Relaxed crystal structures

YBi3O6 (R-3), relaxed in HSE06:
{"group": "R-3", "cell": {"a": 10.454, "c": 11.132}, "sites": [["Y", "3a", 0, 0, 0], ["Y", "3b", 0, 0, 0.5], ["Bi", "18f", 0.0524, 0.2537, 0.2093], ["O", "18f", 0.0184, 0.1701, 0.8637], ["O", "18f", 0.0582, 0.2047, 0.3915]]}

YSb3O6 (R-3), relaxed in HSE06:
{"group": "R-3", "cell": {"a": 9.997, "c": 11.551}, "sites": [["Y", "3a", 0, 0, 0], ["Y", "3b", 0, 0, 0.5], ["Sb", "18f", 0.015, 0.253, 0.252], ["O", "18f", -0.1054, 0.1052, 0.8781], ["O", "18f", 0.1297, 0.2038, 0.3813]]}

Y3SbO6 (I213), relaxed in HSE06:
{"group": "I2_13", "cell": {"a": 10.649}, "sites": [["Sb", "8a", 0.2466, 0.2466, 0.2466], ["Y", "12b", 0.9695, 0, 0.25], ["Y", "12b", 0.471, 0, 0.25], ["O", "24c", 0.3793, 0.1686, 0.3654], ["O", "24c", 0.0994, 0.3733, 0.1013]]}

Y3SbO6 (Ibca), relaxed in HSE06:
{"group": "Ibca", "cell": {"a": 10.631, "b": 10.64, "c": 10.648}, "sites": [["Sb", "8c", 0.9683, 0, 0.25], ["Y", "8b", 0.25, 0.25, 0.25], ["Y", "8d", 0.25, 0.9671, 0], ["Y", "8e", 0, 0.25, 0.9664], ["O", "16f", 0.3885, 0.155, 0.3823], ["O", "16f", 0.3796, 0.3898, 0.151], ["O", "16f", 0.1531, 0.3791, 0.3916]]}

Y3SbO6 (C2/c), relaxed in HSE06:
{"group": "I2/a", "cell": {"a": 10.587, "b": 10.709, "c": 10.662, "beta": 86.8}, "sites": [["Sb", "8f", -0.0017, 0.2474, 0.9791], ["Y", "4d", 0.25, 0.25, 0.25], ["Y", "4c", 0.75, 0.25, 0.25], ["Y", "8f", 0.9728, -0.0006, 0.252], ["Y", "4e", 0.25, 0.9723, 0], ["Y", "4e", 0.25, 0.4624, 0], ["O", "8f", 0.1398, 0.1296, 0.9068], ["O", "8f", 0.1084, 0.3336, 0.1221], ["O", "8f", 0.124, 0.3965, 0.8403], ["O", "8f", 0.822, 0.4026, 0.8646], ["O", "8f", 0.9019, 0.139, 0.1149], ["O", "8f", 0.8747, 0.1143, 0.8533]]}

GaSb3O6 (P-1), relaxed in r2SCAN:
{"group": "P-1", "cell": {"a": 5.527, "b": 11.439, "c": 5.449, "alpha": 92.53, "beta": 93.42, "gamma": 101.04}, "sites": [["Ga", "2i", 0.1161, 0.0997, 0.1852], ["Sb", "2i", 0.4395, 0.3734, 0.1808], ["Sb", "2i", 0.0547, 0.3397, 0.6554], ["Sb", "2i", 0.4342, 0.1098, 0.6912], ["O", "2i", 0.1777, 0.2356, 0.0144], ["O", "2i", 0.1535, 0.1918, 0.5125], ["O", "2i", 0.1865, 0.0021, 0.8632], ["O", "2i", 0.369, 0.4292, 0.8415], ["O", "2i", 0.1827, 0.4286, 0.364], ["O", "2i", 0.3685, 0.0383, 0.3462]]}

InAs3O6 (P-1), relaxed in HSE06:
{"group": "P-1", "cell": {"a": 5.994, "b": 11.542, "c": 5.451, "alpha": 90.8, "beta": 91.87, "gamma": 102.55}, "sites": [["In", "2i", 0.0184, 0.0862, 0.2581], ["As", "2i", 0.2745, 0.3513, 0.1699], ["As", "2i", 0.045, 0.3558, 0.6613], ["As", "2i", 0.3708, 0.1323, 0.717], ["O", "2i", 0.0111, 0.2486, 0.1284], ["O", "2i", 0.1674, 0.2198, 0.61], ["O", "2i", 0.2208, 0.0501, 0.9529], ["O", "2i", 0.2344, 0.4325, 0.8984], ["O", "2i", 0.1878, 0.438, 0.4127], ["O", "2i", 0.2427, 0.0174, 0.5017]]}

InSb3O6 (P-1), relaxed in HSE06:
{"group": "P-1", "cell": {"a": 6.032, "b": 12.453, "c": 5.587, "alpha": 92.11, "beta": 89.24, "gamma": 106.3}, "sites": [["In", "2i", 0.1379, 0.098, 0.1894], ["Sb", "2i", 0.471, 0.3807, 0.1679], ["Sb", "2i", 0.1211, 0.3189, 0.682], ["Sb", "2i", 0.4483, 0.1053, 0.6736], ["O", "2i", 0.2338, 0.2425, 0.0052], ["O", "2i", 0.2189, 0.1895, 0.5284], ["O", "2i", 0.1933, 0.0069, 0.8547], ["O", "2i", 0.3866, 0.432, 0.8503], ["O", "2i", 0.2333, 0.4035, 0.3849], ["O", "2i", 0.3749, 0.0306, 0.3553]]}

BiAs3O6 (P-1), relaxed in r2SCAN:
{"group": "P-1", "cell": {"a": 4.743, "b": 13.33, "c": 5.36, "alpha": 90.95, "beta": 92.95, "gamma": 99.6}, "sites": [["Bi", "2i", -0.0704, 0.1118, 0.2144], ["As", "2i", 0.3478, 0.3659, 0.1622], ["As", "2i", -0.0097, 0.3723, 0.6512], ["As", "2i", 0.3369, 0.1717, 0.7097], ["O", "2i", 0.0944, 0.2584, 0.0714], ["O", "2i", 0.0814, 0.2457, 0.5765], ["O", "2i", 0.0999, 0.0751, 0.8582], ["O", "2i", 0.2846, 0.4256, 0.8677], ["O", "2i", 0.1331, 0.428, 0.3718], ["O", "2i", 0.323, 0.1021, 0.4215]]}

BiAs3O6 (P-1), relaxed in HSE06:
{"group": "P-1", "cell": {"a": 5.385, "b": 12.807, "c": 5.375, "alpha": 92.34, "beta": 88.81, "gamma": 91.73}, "sites": [["Bi", "2i", 0.0204, 0.1199, 0.2142], ["As", "2i", 0.4188, 0.3535, 0.1793], ["As", "2i", 0.0519, 0.3512, 0.6884], ["As", "2i", 0.3638, 0.1203, 0.6878], ["O", "2i", 0.357, 0.2207, 0.1538], ["O", "2i", 0.1032, 0.212, 0.6589], ["O", "2i", 0.1982, 0.0419, 0.9021], ["O", "2i", 0.3019, 0.3928, 0.8849], ["O", "2i", 0.1616, 0.3894, 0.3913], ["O", "2i", 0.2602, 0.0403, 0.4325]]}

InAs3O6 (P-1), relaxed in r2SCAN:
{"group": "P-1", "cell": {"a": 5.676, "b": 13.528, "c": 5.064, "alpha": 97.51, "beta": 85.97, "gamma": 116.14}, "sites": [["In", "2i", 0.0342, 0.0878, 0.2766], ["As", "2i", 0.0247, 0.3376, 0.1834], ["As", "2i", 0.4252, 0.3615, 0.6514], ["As", "2i", 0.4743, 0.1259, 0.6773], ["O", "2i", 0.8952, 0.1969, 0.1885], ["O", "2i", 0.3153, 0.2112, 0.5668], ["O", "2i", 0.2508, 0.0696, 0.9352], ["O", "2i", 0.1427, 0.3546, 0.8396], ["O", "2i", 0.3458, 0.3821, 0.3368], ["O", "2i", 0.2676, 0.0146, 0.449]]}

BiAs3O6 (P21), relaxed in HSE06:
{"group": "P2_1", "cell": {"a": 5.332, "b": 5.321, "c": 12.773, "beta": 92.72}, "sites": [["Bi", "2a", 0.9449, 0.009, 0.1188], ["As", "2a", 0.9363, 0.3508, 0.3602], ["As", "2a", 0.4376, -0.0202, 0.3411], ["As", "2a", 0.4457, 0.3551, 0.1188], ["O", "2a", 0.9056, 0.3333, 0.2252], ["O", "2a", 0.4118, 0.0693, 0.2044], ["O", "2a", 0.6535, 0.2062, 0.0373], ["O", "2a", 0.6361, 0.223, 0.3939], ["O", "2a", 0.1377, 0.0738, 0.3809], ["O", "2a", 0.1715, 0.2644, 0.0404]]}

BiAs3O6 (P21), relaxed in HSE06:
{"group": "P2_1", "cell": {"a": 5.241, "b": 5.674, "c": 12.439, "beta": 91.73}, "sites": [["Bi", "2a", 0.0083, 0, 0.1056], ["As", "2a", 0.0289, 0.6995, 0.3584], ["As", "2a", 0.4757, 0.5479, 0.671], ["As", "2a", 0.4909, 0.1653, 0.8876], ["O", "2a", 0.0298, 0.6939, 0.2204], ["O", "2a", 0.1617, 0.4712, 0.6297], ["O", "2a", 0.2479, 0.2621, 0.9739], ["O", "2a", 0.2595, 0.7664, 0.0252], ["O", "2a", 0.3441, 0.8187, 0.3881], ["O", "2a", 0.4787, 0.4502, 0.8106]]}

InAs3O6 (P21), relaxed in r2SCAN:
{"group": "P2_1", "cell": {"a": 5.247, "b": 6.281, "c": 10.87, "beta": 88.5}, "sites": [["In", "2a", -0.0274, 0.97, 0.066], ["As", "2a", 0.0271, 0.8661, 0.3759], ["As", "2a", 0.4767, 0.63, 0.7114], ["As", "2a", 0.5046, 0.169, 0.8984], ["O", "2a", 0.0745, 0.8006, 0.2232], ["O", "2a", 0.1635, 0.6099, 0.6536], ["O", "2a", 0.2429, 0.2089, 1.0085], ["O", "2a", 0.2568, 0.7399, -0.0044], ["O", "2a", 0.3405, 0.9812, 0.3998], ["O", "2a", 0.4237, 0.4313, 0.8347]]}

InAs3O6 (P21), relaxed in HSE06:
{"group": "P2_1", "cell": {"a": 5.259, "b": 6.287, "c": 11.404, "beta": 89.56}, "sites": [["In", "2a", -0.0243, 0.97, 0.0618], ["As", "2a", 0.0429, 0.8703, 0.3593], ["As", "2a", 0.4639, 0.631, 0.7234], ["As", "2a", 0.5007, 0.1721, 0.9008], ["O", "2a", 0.0852, 0.8108, 0.2133], ["O", "2a", 0.1546, 0.6083, 0.6643], ["O", "2a", 0.2425, 0.208, 0.0049], ["O", "2a", 0.257, 0.7379, -0.0022], ["O", "2a", 0.3519, 0.9889, 0.3819], ["O", "2a", 0.4156, 0.4322, 0.8402]]}

BiAs3O6 (P-1), relaxed in HSE06:
{"group": "P-1", "cell": {"a": 5.574, "b": 14.312, "c": 4.638, "alpha": 91.28, "beta": 88.59, "gamma": 89.06}, "sites": [["Bi", "2i", 0.2532, 0.1019, -0.0087], ["As", "2i", 0.7461, 0.383, 0.4819], ["As", "2i", 0.357, 0.3525, -0.0072], ["As", "2i", 0.8298, 0.1503, 0.4763], ["O", "2i", 0.3941, 0.232, 0.0342], ["O", "2i", 0.8929, 0.2713, 0.485], ["O", "2i", 0.6476, 0.3851, 0.1205], ["O", "2i", 0.1258, 0.1124, 0.5648], ["O", "2i", 0.8886, 0.1214, 0.1072], ["O", "2i", 0.4525, 0.3594, 0.6226]]}

BiAs3O6 (P-1), relaxed in HSE06:
{"group": "P-1", "cell": {"a": 5.447, "b": 15.89, "c": 4.799, "alpha": 88.67, "beta": 94.36, "gamma": 110.89}, "sites": [["Bi", "2i", 0.0486, 0.1147, 0.2055], ["As", "2i", 0.307, 0.3682, 0.1888], ["As", "2i", 0.6858, 0.3555, 0.7251], ["As", "2i", 0.4967, 0.1303, 0.7263], ["O", "2i", 1.1254, 0.2525, 0.1705], ["O", "2i", 0.4895, 0.239, 0.7549], ["O", "2i", 0.1634, 0.0792, 0.8205], ["O", "2i", 0.4386, 0.3907, 0.8521], ["O", "2i", 0.6138, 0.3692, 0.3657], ["O", "2i", 0.4191, 0.1121, 0.3667]]}

BiAs3O6 (R-3m), relaxed in HSE06:
{"group": "R-3m", "cell": {"a": 8.059, "c": 20.266}, "sites": [["Bi", "6c", 0, 0, 0.2397], ["As", "18h", 0.1354, 0.8646, 0.0971], ["O", "18h", 0.1245, 0.8755, 0.1833], ["O", "18h", 0.8865, 0.1135, 0.0761]]}

BiAs3O6 (Pc), relaxed in HSE06:
{"group": "Pc", "cell": {"a": 4.586, "b": 13.885, "c": 6.845, "beta": 126.67}, "sites": [["Bi", "2a", 0, 0.0952, 0], ["As", "2a", 0.0837, 0.1535, 0.5712], ["As", "2a", 0.4962, 0.3616, 0.0745], ["As", "2a", 0.6492, 0.4067, 0.685], ["O", "2a", 0.108, 0.4016, 0.7849], ["O", "2a", 0.4393, 0.1058, 0.8618], ["O", "2a", 0.6435, 0.4685, 0.2498], ["O", "2a", 0.7758, 0.3626, 0.9739], ["O", "2a", 0.7768, 0.1491, 0.6458], ["O", "2a", 0.945, 0.0482, 0.3857]]}
